Relaxed point defects in C9N4Be24 (P-3m1)

Each is one defect in a periodic cell, named by the atoms that it adds and removes. Nearby atoms may have rearranged, and its site needn't be the most stable one. Unless it was free, the lattice is the bulk crystal's, which may come from another functional.

One N vacancy (Be216C81N35), relaxed in r2SCAN:
332
Lattice="-9.0311 0 0 4.5156 -7.8212 0 0 0 32.1025" pbc="T T T"
C -3.01 -5.214 0.006
C 0 -5.214 0.006
C 3.01 -5.214 0.006
C -4.516 -2.607 0.006
C -1.505 -2.607 0.006
C 1.505 -2.607 0.006
C -6.021 0 0.006
C -3.01 0 0.006
C 0 0 0.006
Be -4.516 -6.083 0.634
Be -1.505 -6.083 0.634
Be 1.505 -6.083 0.634
Be -6.021 -3.476 0.634
Be -3.01 -3.476 0.634
Be 0 -3.476 0.634
Be -7.526 -0.869 0.634
Be -4.516 -0.869 0.634
Be -1.505 -0.869 0.634
Be -3.01 -5.214 1.895
Be 0 -5.214 1.895
Be 3.01 -5.214 1.895
Be -4.516 -2.607 1.895
Be -1.505 -2.607 1.895
Be 1.505 -2.607 1.895
Be -6.021 0 1.895
Be -3.011 0 1.895
Be 0 0 1.895
C -4.516 -6.083 2.511
C -1.505 -6.083 2.512
C 1.505 -6.083 2.512
C -6.021 -3.476 2.511
C -3.01 -3.476 2.511
C 0 -3.476 2.512
C -7.526 -0.869 2.511
C -4.516 -0.869 2.511
C -1.505 -0.869 2.511
Be -3.01 -6.952 3.154
Be 0 -6.952 3.154
Be 3.01 -6.952 3.154
Be -4.516 -4.345 3.154
Be -1.505 -4.345 3.154
Be 1.505 -4.345 3.154
Be -6.021 -1.738 3.154
Be -3.01 -1.738 3.154
Be 0 -1.738 3.154
Be -4.516 -6.082 4.413
Be -1.505 -6.083 4.415
Be 1.505 -6.083 4.415
Be -6.02 -3.476 4.414
Be -3.011 -3.476 4.414
Be 0 -3.476 4.415
Be -7.525 -0.869 4.413
Be -4.516 -0.87 4.414
Be -1.506 -0.869 4.413
C -3.01 -6.952 5.016
C 0 -6.952 5.019
C 3.01 -6.952 5.016
C -4.516 -4.345 5.016
C -1.505 -4.345 5.019
C 1.505 -4.345 5.019
C -6.021 -1.738 5.016
C -3.01 -1.738 5.016
C 0 -1.738 5.016
Be -6.019 -5.214 5.684
Be -3.012 -5.214 5.684
Be 0 -5.214 5.687
Be -7.525 -2.606 5.684
Be -4.516 -2.607 5.685
Be -1.506 -2.606 5.684
Be -6.021 -0.001 5.684
Be -3.01 -0.001 5.684
Be 0 0 5.68
Be -3.013 -6.954 6.946
Be 3.013 -6.954 6.946
Be 0 -1.734 6.946
Be 0 -6.957 6.951
Be -4.516 -4.345 6.952
Be -1.509 -4.343 6.951
Be 1.509 -4.343 6.951
Be -6.02 -1.738 6.952
Be -3.011 -1.738 6.952
C -6.019 -5.215 7.527
C -3.012 -5.215 7.527
C 0 -5.214 7.529
C -7.526 -2.605 7.527
C -4.516 -2.607 7.524
C -1.505 -2.605 7.527
C -6.022 -0.001 7.527
C -3.009 -0.001 7.527
C 0 0 7.521
Be -4.516 -6.091 8.229
Be -1.512 -6.087 8.216
Be 1.512 -6.087 8.216
Be -6.013 -3.471 8.232
Be -3.018 -3.471 8.232
Be 0 -3.468 8.216
Be -7.533 -0.865 8.229
Be -4.516 -0.878 8.232
Be -1.498 -0.865 8.229
Be -6.014 -5.215 9.599
Be -3.017 -5.215 9.599
Be 0 -5.214 9.551
Be -7.523 -2.601 9.599
Be -1.508 -2.601 9.599
Be -6.025 -0.006 9.599
Be -3.006 -0.006 9.599
Be 0 0 9.642
Be -4.516 -2.607 9.674
N -4.516 -6.073 9.898
N -1.501 -6.08 9.884
N 1.501 -6.08 9.884
N -6.027 -3.48 9.9
N -3.004 -3.48 9.9
N 0 -3.481 9.884
N -7.517 -0.874 9.898
N -4.516 -0.862 9.9
N -1.514 -0.874 9.898
Be -1.461 -6.057 11.438
Be 1.461 -6.057 11.438
Be 0 -3.528 11.438
Be -4.516 -6.143 11.484
Be -6.152 -3.552 11.466
Be -2.879 -3.552 11.466
Be -7.578 -0.839 11.484
Be -1.454 -0.839 11.484
Be -4.516 -0.717 11.466
N -1.378 -7.792 12.425
N 1.378 -7.792 12.425
N 0 -5.214 12.429
N -2.921 -5.119 12.425
N 2.921 -5.119 12.425
N -1.543 -2.732 12.425
N 1.543 -2.732 12.425
N -4.516 -2.607 12.463
Be 0 0 12.529
Be -2.9 -6.888 12.859
Be 2.9 -6.888 12.859
Be -4.516 -4.308 12.904
Be 0 -1.866 12.859
Be -5.989 -1.756 12.904
Be -3.042 -1.756 12.904
Be 0 -6.951 12.963
Be -1.504 -4.346 12.963
Be 1.504 -4.346 12.963
Be -1.497 -7.804 14.193
Be 1.497 -7.804 14.193
Be -2.992 -5.215 14.193
Be 0 -5.214 14.225
Be 2.992 -5.215 14.193
Be -4.516 -2.607 14.184
Be -1.495 -2.623 14.193
Be 1.495 -2.623 14.193
C -2.929 -6.905 14.78
C 0 -6.941 14.833
C 2.929 -6.905 14.78
C -4.516 -4.357 14.782
C -1.495 -4.351 14.833
C 1.495 -4.351 14.833
C 0 -1.831 14.78
C -6.031 -1.732 14.782
C -3 -1.732 14.782
Be -4.516 -6.254 15.184
Be -7.674 -0.784 15.184
Be -1.357 -0.784 15.184
Be -1.498 -6.079 15.422
Be 1.498 -6.079 15.422
Be -6.022 -3.477 15.408
Be -3.009 -3.477 15.408
Be 0 -3.484 15.422
Be -4.516 -0.867 15.408
Be -3.02 -6.958 16.612
Be 3.02 -6.958 16.612
Be -4.516 -4.41 16.616
Be -6.077 -1.706 16.616
Be -2.954 -1.706 16.616
Be 0 -1.727 16.612
Be 0 -6.948 16.676
Be -1.501 -4.347 16.676
Be 1.501 -4.347 16.676
C -4.516 -6.096 17.322
C -1.502 -6.081 17.34
C 1.502 -6.081 17.34
C -6.023 -3.478 17.304
C -3.008 -3.478 17.304
C 0 -3.48 17.34
C -7.537 -0.863 17.322
C -4.516 -0.866 17.304
C -1.494 -0.863 17.322
Be -4.516 -2.607 17.838
Be -1.52 -7.82 17.881
Be 1.52 -7.82 17.881
Be -3.016 -5.227 17.881
Be 0 -5.214 17.912
Be 3.016 -5.227 17.881
Be -1.497 -2.595 17.881
Be 1.497 -2.595 17.881
Be 0 0 17.872
Be -6.01 -3.47 19.149
Be -3.021 -3.47 19.149
Be -4.516 -0.881 19.149
Be -4.516 -6.089 19.16
Be -1.512 -6.087 19.172
Be 1.512 -6.087 19.172
Be 0 -3.468 19.172
Be -7.531 -0.866 19.16
Be -1.5 -0.866 19.16
N -6.015 -5.211 19.696
N -3.016 -5.211 19.696
N 0 -5.214 19.711
N -7.521 -2.603 19.696
N -4.516 -2.607 19.677
N -1.51 -2.603 19.696
N -6.021 -0.006 19.696
N -3.01 -0.006 19.696
N 0 0 19.719
Be -3.028 -6.962 20.696
Be 0 -6.956 20.691
Be 3.028 -6.962 20.696
Be -4.516 -4.356 20.685
Be -1.509 -4.343 20.691
Be 1.509 -4.343 20.691
Be -6.03 -1.732 20.685
Be -3.001 -1.732 20.685
Be 0 -1.718 20.696
N -3.011 -6.952 22.242
N 0 -6.953 22.239
N 3.011 -6.952 22.242
N -4.516 -4.345 22.235
N -1.506 -4.345 22.239
N 1.506 -4.345 22.239
N -6.021 -1.738 22.235
N -3.01 -1.738 22.235
N 0 -1.738 22.242
Be -3.01 -5.214 22.566
Be 0 -5.214 22.564
Be 3.01 -5.214 22.566
Be -4.516 -2.607 22.558
Be -1.506 -2.607 22.566
Be 1.506 -2.607 22.566
Be -6.02 0 22.566
Be -3.011 0 22.566
Be 0 0 22.577
Be -3.009 -6.951 23.921
Be 0 -6.952 23.919
Be 3.009 -6.951 23.921
Be -4.516 -4.344 23.917
Be -1.505 -4.345 23.919
Be 1.505 -4.345 23.919
Be -6.02 -1.739 23.917
Be -3.011 -1.739 23.917
Be 0 -1.74 23.921
C -3.01 -5.214 24.587
C 0 -5.214 24.588
C 3.01 -5.214 24.587
C -4.516 -2.607 24.586
C -1.506 -2.607 24.587
C 1.506 -2.607 24.587
C -6.02 0 24.587
C -3.011 0 24.587
C 0 0 24.588
Be -4.516 -6.082 25.177
Be -1.505 -6.083 25.177
Be 1.505 -6.083 25.177
Be -6.02 -3.476 25.176
Be -3.011 -3.476 25.176
Be 0 -3.477 25.177
Be -7.525 -0.869 25.177
Be -4.516 -0.869 25.176
Be -1.506 -0.869 25.177
Be -3.01 -5.214 26.439
Be 0 -5.214 26.44
Be 3.01 -5.214 26.439
Be -4.516 -2.607 26.439
Be -1.505 -2.607 26.439
Be 1.505 -2.607 26.439
Be -6.021 0 26.439
Be -3.011 0 26.439
Be 0 0 26.439
C -4.516 -6.083 27.097
C -1.505 -6.083 27.097
C 1.505 -6.083 27.097
C -6.021 -3.476 27.097
C -3.01 -3.476 27.097
C 0 -3.476 27.097
C -7.526 -0.869 27.097
C -4.516 -0.869 27.097
C -1.505 -0.869 27.097
Be -3.01 -6.952 27.703
Be 0 -6.952 27.704
Be 3.01 -6.952 27.703
Be -4.516 -4.345 27.704
Be -1.505 -4.345 27.704
Be 1.505 -4.345 27.704
Be -6.021 -1.738 27.704
Be -3.01 -1.738 27.704
Be 0 -1.738 27.703
Be -4.516 -6.083 28.963
Be -1.505 -6.083 28.963
Be 1.505 -6.083 28.963
Be -6.021 -3.476 28.963
Be -3.01 -3.476 28.963
Be 0 -3.476 28.963
Be -7.526 -0.869 28.963
Be -4.516 -0.869 28.963
Be -1.505 -0.869 28.963
C -3.01 -6.952 29.603
C 0 -6.952 29.603
C 3.01 -6.952 29.603
C -4.516 -4.345 29.603
C -1.505 -4.345 29.603
C 1.505 -4.345 29.603
C -6.021 -1.738 29.603
C -3.01 -1.738 29.603
C 0 -1.738 29.603
Be -3.01 -5.214 30.221
Be 0 -5.214 30.221
Be 3.01 -5.214 30.221
Be -4.516 -2.607 30.221
Be -1.505 -2.607 30.221
Be 1.505 -2.607 30.221
Be -6.021 0 30.221
Be -3.01 0 30.221
Be 0 0 30.221
Be -3.01 -6.952 31.481
Be 0 -6.952 31.481
Be 3.01 -6.952 31.481
Be -4.516 -4.345 31.482
Be -1.505 -4.345 31.481
Be 1.505 -4.345 31.481
Be -6.021 -1.738 31.482
Be -3.01 -1.738 31.482
Be 0 -1.738 31.481
